Relaxed surfaces of LaMoO5 (P-1)

Miller indices refer to the conventional cell with roughly a = 7.0 Å, b = 7.5 Å, c = 7.5 Å, alpha = 71.3°, beta = 85.0°, gamma = 83.4°. A slab's termination, or an adsorbate's site, needn't be the most stable one. Unless it was free, the lattice is the bulk crystal's, which may come from another functional.

A (100) slab (8 La, 8 Mo and 40 O atoms), relaxed in r2SCAN:
56
Lattice="7.2201 0 0 2.314 7.2195 0 0 0 29.7767" pbc="T T F"
O 2.967 6.123 7.611
O 3.781 3.471 7.988
Mo 3.76 5.098 8.71
O 5.116 0.406 8.861
La 2.77 1.593 9.126
O 8.224 3.397 9.122
O 5.337 5.872 9.158
O 6.823 3.184 9.42
O 0.562 0.884 9.546
Mo 6.108 1.351 9.986
O 2.797 4.95 10.245
La 7.517 5.291 10.321
O 4.714 2.572 10.42
O 5.957 0.297 11.42
O 2.396 1.763 11.527
O 4.684 6.163 12.2
O 6.078 6.554 12.162
La 3.749 3.741 12.304
O 6.321 3.58 12.576
O 8.592 4.891 12.715
Mo 2.374 0.703 13.008
O 0.649 0.517 13.203
O 4.081 1.71 13.551
Mo 7.575 3.758 13.813
La 5.705 0.02 13.88
O 1.842 2.679 13.993
O 4.229 4.558 14.731
O 5.011 7.189 14.796
O 6.601 2.401 14.993
O 7.381 5.034 15.057
O 2.548 6.912 15.798
La 3.593 2.353 15.91
Mo 4.037 5.834 15.975
O 5.216 0.662 16.238
O 1.429 1.853 16.588
Mo 6.924 1.669 16.781
O 3.021 4.701 17.075
O 5.29 6.012 17.214
La 7.862 5.851 17.482
O 5.534 3.038 17.625
O 6.928 3.429 17.588
O 6.9 0.61 18.262
O 3.343 2.073 18.371
O 6.897 7.016 19.37
La 4.094 4.301 19.467
O 1.593 4.639 19.543
Mo 3.191 1.018 19.803
O 1.516 1.483 20.24
O 4.787 6.405 20.374
O 6.272 3.718 20.628
La 6.526 0.775 20.664
O 3.386 6.192 20.669
O 4.181 1.962 20.93
Mo 7.85 4.491 21.076
O 7.83 6.116 21.802
O 1.421 3.463 22.175

A (100) slab with OH added as an adsorbate (1 H, 8 La, 8 Mo and 41 O atoms, net moment 1 μB), relaxed in r2SCAN with the first 15 atoms held:
58
Lattice="7.2201 0 0 2.314 7.2195 0 0 0 29.7767" pbc="T T F"
O 3.073 6.146 6.34
O 3.753 3.453 6.725
Mo 3.773 5.078 7.461
O 5.091 0.396 7.583
La 2.761 1.576 7.845
O 8.199 3.371 7.876
O 5.349 5.795 7.969
O 6.803 3.147 8.188
O 0.547 0.859 8.278
Mo 6.089 1.313 8.718
O 2.783 4.947 8.984
O 4.68 2.518 9.186
La 7.506 5.215 9.169
O 5.953 0.262 10.161
O 2.347 1.764 10.256
O 6.04 6.603 10.938
O 4.653 6.191 11.024
La 3.722 3.774 11.053
O 6.312 3.661 11.266
O 8.612 4.864 11.456
Mo 2.366 0.773 11.743
O 0.645 0.563 11.99
O 4.06 1.686 12.332
Mo 7.516 3.724 12.575
La 8.035 7.216 12.609
O 1.895 2.713 12.709
O 4.233 4.552 13.49
O 6.695 2.386 13.647
O 4.919 7.168 13.62
O 7.338 5.059 13.755
O 2.457 6.898 14.647
La 3.532 2.391 14.691
Mo 4.053 5.853 14.706
O 5.192 0.698 14.977
O 1.457 1.691 15.478
Mo 6.912 1.601 15.569
O 2.965 4.687 15.779
O 7.016 3.465 16.042
O 5.251 5.927 16.015
O 5.618 3.137 16.15
La 7.858 5.826 16.18
O 6.733 0.786 17.147
O 3.605 2.213 17.251
O 6.668 6.879 18.133
La 4.194 4.535 18.182
O 1.777 5.327 18.262
Mo 3.445 1.111 18.638
O 6.682 3.891 18.636
O 1.798 0.488 18.921
O 2.533 3.147 19.407
Mo 8.179 4.096 19.531
La 6.658 0.231 19.583
O 4.602 1.556 19.918
O 4.889 5.291 20.396
O 3.618 5.626 20.366
O 7.574 2.424 20.603
O 8.092 5.387 20.715
H 1.122 2.172 21.132

A (100) slab with O added as an adsorbate (8 La, 8 Mo and 41 O atoms), relaxed in r2SCAN with the first 15 atoms held:
57
Lattice="7.2201 0 0 2.314 7.2195 0 0 0 29.7767" pbc="T T F"
O 3.073 6.146 6.34
O 3.753 3.453 6.725
Mo 3.773 5.078 7.461
O 5.091 0.396 7.583
La 2.761 1.576 7.845
O 8.199 3.371 7.876
O 5.349 5.795 7.969
O 6.803 3.147 8.188
O 0.547 0.859 8.278
Mo 6.089 1.313 8.718
O 2.783 4.947 8.984
O 4.68 2.518 9.186
La 7.506 5.215 9.169
O 5.953 0.262 10.161
O 2.347 1.764 10.256
O 6.056 6.61 10.94
O 4.668 6.206 10.997
La 3.727 3.788 11.056
O 6.311 3.703 11.253
O 8.627 4.864 11.459
Mo 2.376 0.779 11.733
O 0.667 0.513 12.026
O 4.066 1.682 12.327
Mo 7.514 3.727 12.572
La 8.043 7.2 12.638
O 1.88 2.686 12.701
O 4.202 4.566 13.479
O 6.636 2.381 13.601
O 4.976 7.149 13.632
O 7.367 5.038 13.766
La 3.542 2.37 14.669
Mo 4.069 5.884 14.686
O 2.507 6.901 14.687
O 5.227 0.671 15.032
O 1.425 1.783 15.392
Mo 6.893 1.646 15.553
O 2.981 4.634 15.785
O 6.923 3.525 15.947
O 5.539 3.192 16.112
O 5.214 5.967 16.054
La 7.926 5.801 16.4
O 6.778 1.008 17.201
O 3.491 2.207 17.246
La 4.126 4.546 17.893
O 6.739 7.044 18.24
O 2.149 5.72 18.27
O 6.896 4.383 18.392
Mo 3.456 1.225 18.742
O 1.912 0.5 19.304
O 2.483 3.308 19.309
La 6.696 0.394 19.59
Mo 8.109 4.109 19.686
O 4.632 1.827 19.915
O 7.366 2.779 20.546
O 8.227 5.548 20.735
O 4.711 4.975 20.801
O 4.036 5.609 21.573

A (100) slab with O2H added as an adsorbate (1 H, 8 La, 8 Mo and 42 O atoms, net moment 1 μB), relaxed in r2SCAN with the first 15 atoms held:
59
Lattice="7.2201 0 0 2.314 7.2195 0 0 0 29.7767" pbc="T T F"
O 3.073 6.146 6.34
O 3.753 3.453 6.725
Mo 3.773 5.078 7.461
O 5.091 0.396 7.583
La 2.761 1.576 7.845
O 8.199 3.371 7.876
O 5.349 5.795 7.969
O 6.803 3.147 8.188
O 0.547 0.859 8.278
Mo 6.089 1.313 8.718
O 2.783 4.947 8.984
O 4.68 2.518 9.186
La 7.506 5.215 9.169
O 5.953 0.262 10.161
O 2.347 1.764 10.256
O 6.041 6.597 10.924
La 3.731 3.769 11.048
O 4.653 6.186 11.015
O 6.319 3.664 11.277
O 8.603 4.887 11.467
Mo 2.371 0.764 11.739
O 0.653 0.565 12.001
O 4.063 1.69 12.311
Mo 7.53 3.735 12.582
La 8.035 7.203 12.615
O 1.883 2.718 12.704
O 4.236 4.541 13.503
O 4.975 7.154 13.604
O 6.645 2.407 13.666
O 7.353 5.043 13.789
O 2.504 6.874 14.564
La 3.572 2.387 14.678
Mo 4.071 5.865 14.697
O 5.225 0.678 14.978
O 1.437 1.788 15.29
Mo 6.928 1.613 15.532
O 2.982 4.712 15.829
O 5.262 5.941 16.024
O 6.981 3.414 16.23
O 5.591 3.012 16.31
La 7.863 5.828 16.254
O 6.955 0.607 17.015
O 3.396 2.132 17.138
La 4.053 4.43 18.09
O 6.954 7.073 18.111
O 1.55 4.776 18.414
Mo 3.254 1.072 18.58
O 1.572 1.525 18.987
O 6.244 3.783 19.055
O 4.853 6.458 19.12
La 6.598 0.828 19.42
O 3.46 6.251 19.452
O 4.233 1.955 19.749
Mo 7.665 4.564 19.852
O 7.898 6.243 20.632
O 1.098 3.394 20.89
O 5.945 4.795 21.46
H 6.886 6.335 21.622
O 6.039 5.92 22.118

A (100) slab (8 La, 8 Mo and 40 O atoms), relaxed in r2SCAN with the first 15 atoms held:
56
Lattice="7.2201 0 0 2.314 7.2195 0 0 0 29.7767" pbc="T T F"
O 3.073 6.146 6.34
O 3.753 3.453 6.725
Mo 3.773 5.078 7.461
O 5.091 0.396 7.583
La 2.761 1.576 7.845
O 8.199 3.371 7.876
O 5.349 5.795 7.969
O 6.803 3.147 8.188
O 0.547 0.859 8.278
Mo 6.089 1.313 8.718
O 2.783 4.947 8.984
O 4.68 2.518 9.186
La 7.506 5.215 9.169
O 5.953 0.262 10.161
O 2.347 1.764 10.256
O 6.039 6.595 10.924
La 3.731 3.767 11.044
O 4.65 6.185 11.008
O 6.32 3.658 11.279
O 8.599 4.891 11.469
Mo 2.369 0.759 11.739
O 0.649 0.566 11.998
O 4.064 1.692 12.306
Mo 7.529 3.735 12.585
La 8.035 7.204 12.613
O 1.877 2.717 12.706
O 4.245 4.543 13.488
O 4.975 7.166 13.598
O 6.632 2.422 13.682
O 7.361 5.046 13.794
O 2.511 6.873 14.576
La 3.573 2.383 14.666
Mo 4.079 5.854 14.697
O 5.229 0.675 14.975
O 1.425 1.805 15.282
Mo 6.925 1.61 15.54
O 3.009 4.702 15.816
O 5.29 5.93 16.001
La 7.878 5.822 16.236
O 6.958 3.404 16.272
O 5.57 2.995 16.354
O 6.946 0.607 17.025
O 3.341 2.105 17.117
La 4.103 4.371 18.112
O 6.929 7.068 18.095
O 1.607 4.64 18.309
Mo 3.204 1.055 18.561
O 1.528 1.509 19.002
O 4.806 6.441 19.093
O 6.25 3.795 19.299
La 6.531 0.782 19.434
O 3.409 6.217 19.405
O 4.201 1.97 19.697
Mo 7.823 4.508 19.82
O 7.842 6.132 20.555
O 1.288 3.436 20.948
